Relaxed structures: Cmcm CsCuO(110) on R-3m La2GeI2(0001)

4 cells of CsCuO(110) on 7 of La2GeI2(0001), with [1-1-4] along [41-50]; the film is strained by +4.3% and −0.1% in the plane and −1.0% along its normal. The learned potential PET-MAD placed the film on the substrate, for up to three pairs of terminations. DFT then relaxed up to 6 Å on each side of the interface, with the rest of the substrate held and the rest of the film rigid, and the same atoms of each slab alone.

The interface (40 Cs, 40 Cu, 21 Ge, 42 I, 42 La and 40 O atoms), relaxed in r2SCAN+rVV10:
225
Lattice="-2.2386 11.6319 0 -8.9543 -7.7546 0 0 0 69.12" pbc="T T F"
I -6.717 -3.871 6.569
I -8.955 0.007 6.569
I -4.478 0.007 6.569
I -0.001 0.007 6.569
I -6.717 3.884 6.569
I -2.24 3.884 6.569
I -4.478 7.761 6.569
La -8.956 -2.584 8.645
La -4.479 -2.584 8.645
La -6.717 1.294 8.645
La -2.24 1.294 8.645
La -8.956 5.171 8.645
La -4.479 5.171 8.645
La -2.24 9.048 8.645
Ge -8.956 -5.167 10.315
Ge -6.717 -1.289 10.315
Ge -2.24 -1.289 10.315
Ge -8.956 2.588 10.315
Ge -4.479 2.588 10.315
Ge -6.717 6.465 10.315
Ge -2.24 6.465 10.315
La -6.716 -3.877 12.004
La -8.954 0 12.004
La -4.477 0 12.004
La 0 0 12.004
La -6.716 3.877 12.004
La -2.239 3.877 12.004
La -4.477 7.755 12.004
I -8.954 -2.585 14.066
I -4.477 -2.585 14.066
I -6.716 1.292 14.066
I -2.239 1.292 14.066
I -8.954 5.17 14.066
I -4.477 5.17 14.066
I -2.239 9.047 14.066
I -8.954 -5.17 17.406
I -6.716 -1.292 17.406
I -2.239 -1.292 17.406
I -8.954 2.585 17.406
I -4.477 2.585 17.406
I -6.716 6.462 17.406
I -2.239 6.462 17.406
La -6.716 -3.877 19.468
La -8.954 0 19.468
La -4.477 0 19.468
La 0 0 19.468
La -6.716 3.877 19.468
La -2.239 3.877 19.468
La -4.477 7.755 19.468
Ge -8.954 -2.585 21.143
Ge -4.477 -2.585 21.143
Ge -6.716 1.292 21.143
Ge -2.239 1.292 21.143
Ge -8.954 5.17 21.143
Ge -4.477 5.17 21.143
Ge -2.239 9.047 21.143
La -8.954 -5.17 22.819
La -6.716 -1.292 22.819
La -2.239 -1.292 22.819
La -8.954 2.585 22.819
La -4.477 2.585 22.819
La -6.716 6.462 22.819
La -2.239 6.462 22.819
I -6.716 -3.877 24.881
I -8.954 0 24.881
I -4.477 0 24.881
I 0 0 24.881
I -6.716 3.877 24.881
I -2.239 3.877 24.881
I -4.477 7.755 24.881
I -8.954 -2.585 28.221
I -4.477 -2.585 28.221
I -6.716 1.292 28.221
I -2.239 1.292 28.221
I -8.954 5.17 28.221
I -4.477 5.17 28.221
I -2.239 9.047 28.221
La -8.954 -5.17 30.283
La -6.716 -1.292 30.283
La -2.239 -1.292 30.283
La -8.954 2.585 30.283
La -4.477 2.585 30.283
La -6.716 6.462 30.283
La -2.239 6.462 30.283
Ge -8.951 -7.752 31.972
Ge -6.715 -3.884 31.978
Ge -8.954 -0.003 31.976
Ge -4.474 -0.008 31.976
Ge -6.709 3.869 31.974
Ge -2.244 3.882 31.974
Ge -4.483 7.755 31.978
La -8.957 -2.592 33.606
La -4.485 -2.59 33.625
La -6.706 1.278 33.616
La -2.24 1.305 33.602
La -8.938 5.156 33.61
La -4.487 5.179 33.615
La -2.246 9.056 33.603
I -8.925 -5.208 35.722
I -6.754 -1.328 35.74
I -2.257 -1.226 35.724
I -8.951 2.527 35.706
I -4.456 2.628 35.734
I -2.248 6.492 35.733
I -6.714 6.466 35.781
Cs -5.407 0.565 38.832
Cs -0.987 4.523 38.834
Cs -8.864 4.669 38.81
Cs -4.265 8.217 38.796
O -8.309 1.464 39.948
O -4.972 -2.402 39.959
O -0.481 1.476 39.951
O -3.852 5.347 39.963
Cu -4.994 -4.115 40.502
Cu -6.678 -2.195 40.491
Cu -8.356 -0.249 40.485
Cu -0.516 -0.25 40.467
Cu -10.016 1.692 40.459
Cu -2.184 1.691 40.487
Cu -3.875 3.628 40.496
Cu -5.556 5.562 40.505
O -2.776 9.656 41.014
O -8.388 -1.973 41.051
O -3.892 1.905 41.053
O -7.262 5.794 41.066
Cs -3.446 -1.101 42.045
Cs -6.829 2.787 42.043
Cs -7.955 -4.962 42.073
Cs -2.343 6.675 42.066
Cs -7.711 -1.362 43.966
Cs -3.234 2.515 43.966
Cs -6.592 6.392 43.966
Cs -2.115 10.27 43.966
O -7.291 -4.425 44.93
O -2.814 -0.547 44.93
O -6.172 3.33 44.93
O -1.695 7.207 44.93
Cu -7.286 -6.125 45.589
Cu -8.963 -4.181 45.588
Cu -2.809 -2.248 45.589
Cu -4.486 -0.304 45.588
Cu -6.167 1.63 45.589
Cu -7.843 3.574 45.588
Cu -1.689 5.507 45.589
Cu -3.366 7.451 45.588
O -6.159 -0.07 46.247
O -9.517 3.807 46.247
O -1.682 3.807 46.247
O -5.04 7.685 46.247
Cs -5.747 -3.117 47.214
Cs -9.105 0.76 47.214
Cs -1.27 0.76 47.214
Cs -4.628 4.637 47.214
Cs -5.412 0.629 49.09
Cs -8.77 4.507 49.09
Cs -0.935 4.507 49.09
Cs -4.292 8.384 49.09
O -4.992 -2.433 50.054
O -8.349 1.444 50.054
O -0.514 1.444 50.054
O -3.872 5.322 50.054
Cu -4.986 -4.133 50.713
Cu -6.663 -2.19 50.713
Cu -8.344 -0.256 50.713
Cu -0.509 -0.256 50.713
Cu -10.021 1.688 50.713
Cu -2.186 1.688 50.713
Cu -3.867 3.621 50.713
Cu -5.544 5.565 50.713
O -8.336 -1.956 51.371
O -3.859 1.922 51.371
O -7.217 5.799 51.371
O -2.74 9.676 51.371
Cs -7.925 -5.003 52.338
Cs -3.448 -1.126 52.338
Cs -6.806 2.752 52.338
Cs -2.328 6.629 52.338
Cs -7.589 -1.256 54.214
Cs -10.947 2.621 54.214
Cs -3.112 2.621 54.214
Cs -6.47 6.498 54.214
O -7.169 -4.319 55.178
O -2.692 -0.442 55.178
O -6.05 3.436 55.178
O -1.573 7.313 55.178
Cu -7.163 -6.019 55.837
Cu -8.84 -4.075 55.837
Cu -2.686 -2.142 55.837
Cu -4.363 -0.198 55.837
Cu -6.044 1.736 55.837
Cu -7.721 3.679 55.837
Cu -1.567 5.613 55.837
Cu -3.244 7.557 55.837
O -6.037 0.036 56.496
O -9.394 3.913 56.496
O -1.559 3.913 56.496
O -4.917 7.791 56.496
Cs -5.625 -3.011 57.462
Cs -8.983 0.866 57.462
Cs -1.148 0.866 57.462
Cs -4.506 4.743 57.462
Cs -5.383 0.614 59.348
Cs -8.741 4.491 59.348
Cs -0.906 4.491 59.348
Cs -4.263 8.369 59.348
O -4.913 -2.381 60.406
O -8.271 1.497 60.406
O -0.436 1.497 60.406
O -3.794 5.374 60.406
Cu -4.947 -4.109 60.981
Cu -6.628 -2.161 60.976
Cu -8.305 -0.232 60.981
Cu -0.47 -0.232 60.981
Cu -9.986 1.716 60.976
Cu -2.151 1.716 60.976
Cu -3.828 3.646 60.981
Cu -5.509 5.593 60.976
O -8.339 -1.956 61.535
O -3.862 1.921 61.535
O -7.22 5.799 61.535
O -2.743 9.676 61.535
Cs -7.87 -4.935 62.545
Cs -3.393 -1.058 62.545
Cs -6.75 2.82 62.545
Cs -2.273 6.697 62.545

The strained slab of Cmcm CsCuO(110) alone (40 Cs, 40 Cu and 40 O atoms), relaxed in r2SCAN+rVV10:
120
Lattice="-2.2386 11.6319 0 -8.9543 -7.7546 0 0 0 38.4" pbc="T T F"
Cs -5.476 0.571 7.424
Cs -8.835 4.449 7.423
Cs -0.997 4.448 7.424
Cs -4.356 8.324 7.423
O -5.018 -2.415 8.379
O -8.375 1.464 8.38
O -0.539 1.463 8.378
O -3.898 5.341 8.38
Cu -5.055 -4.136 8.941
Cu -6.727 -2.206 8.942
Cu -8.412 -0.258 8.942
Cu -0.577 -0.258 8.94
Cu -10.084 1.672 8.942
Cu -2.248 1.672 8.941
Cu -3.934 3.62 8.941
Cu -5.607 5.549 8.942
O -8.438 -1.984 9.518
O -3.961 1.893 9.517
O -7.319 5.77 9.518
O -2.842 9.648 9.518
Cs -7.987 -4.995 10.579
Cs -3.511 -1.114 10.578
Cs -6.87 2.767 10.578
Cs -2.39 6.64 10.579
Cs -7.729 -1.374 12.454
Cs -3.252 2.503 12.454
Cs -6.61 6.381 12.454
Cs -2.133 10.258 12.454
O -7.309 -4.436 13.418
O -2.832 -0.559 13.418
O -6.19 3.318 13.418
O -1.713 7.196 13.418
Cu -7.304 -6.137 14.077
Cu -8.981 -4.193 14.077
Cu -2.827 -2.259 14.077
Cu -4.504 -0.315 14.077
Cu -6.185 1.618 14.077
Cu -7.861 3.562 14.077
Cu -1.708 5.495 14.077
Cu -3.384 7.439 14.077
O -6.177 -0.082 14.736
O -9.535 3.796 14.736
O -1.7 3.796 14.736
O -5.058 7.673 14.736
Cs -5.765 -3.129 15.703
Cs -9.123 0.748 15.703
Cs -1.288 0.748 15.703
Cs -4.646 4.626 15.703
Cs -5.43 0.618 17.579
Cs -8.788 4.495 17.579
Cs -0.953 4.495 17.579
Cs -4.311 8.372 17.579
O -5.01 -2.445 18.543
O -8.367 1.433 18.543
O -0.532 1.433 18.543
O -3.89 5.31 18.543
Cu -5.004 -4.145 19.201
Cu -6.681 -2.201 19.201
Cu -8.362 -0.268 19.201
Cu -0.527 -0.268 19.201
Cu -10.039 1.676 19.201
Cu -2.204 1.676 19.201
Cu -3.885 3.61 19.201
Cu -5.562 5.554 19.201
O -8.354 -1.967 19.86
O -3.877 1.91 19.86
O -7.235 5.787 19.86
O -2.758 9.665 19.86
Cs -7.943 -5.015 20.827
Cs -3.466 -1.137 20.827
Cs -6.824 2.74 20.827
Cs -2.346 6.617 20.827
Cs -7.607 -1.268 22.703
Cs -3.13 2.609 22.703
Cs -6.488 6.487 22.703
Cs -2.011 10.364 22.703
O -7.187 -4.33 23.667
O -2.71 -0.453 23.667
O -6.068 3.424 23.667
O -1.591 7.302 23.667
Cu -7.182 -6.031 24.326
Cu -8.859 -4.087 24.325
Cu -2.704 -2.153 24.326
Cu -4.381 -0.209 24.325
Cu -6.062 1.724 24.326
Cu -7.739 3.668 24.325
Cu -1.585 5.601 24.326
Cu -3.262 7.545 24.325
O -6.055 0.024 24.984
O -9.412 3.902 24.984
O -1.577 3.902 24.984
O -4.935 7.779 24.984
Cs -5.643 -3.023 25.951
Cs -9.001 0.854 25.951
Cs -1.166 0.854 25.951
Cs -4.524 4.732 25.951
Cs -5.401 0.602 27.837
Cs -8.759 4.48 27.837
Cs -0.924 4.48 27.837
Cs -4.282 8.357 27.837
O -4.931 -2.392 28.895
O -8.289 1.485 28.895
O -0.454 1.485 28.895
O -3.812 5.362 28.895
Cu -4.965 -4.121 29.469
Cu -6.647 -2.173 29.464
Cu -8.323 -0.243 29.469
Cu -0.488 -0.243 29.469
Cu -10.004 1.704 29.464
Cu -2.169 1.705 29.464
Cu -3.846 3.634 29.469
Cu -5.527 5.582 29.464
O -8.357 -1.967 30.023
O -3.88 1.91 30.023
O -7.238 5.787 30.023
O -2.761 9.665 30.023
Cs -7.888 -4.947 31.033
Cs -3.411 -1.069 31.033
Cs -6.768 2.808 31.033
Cs -2.291 6.685 31.033
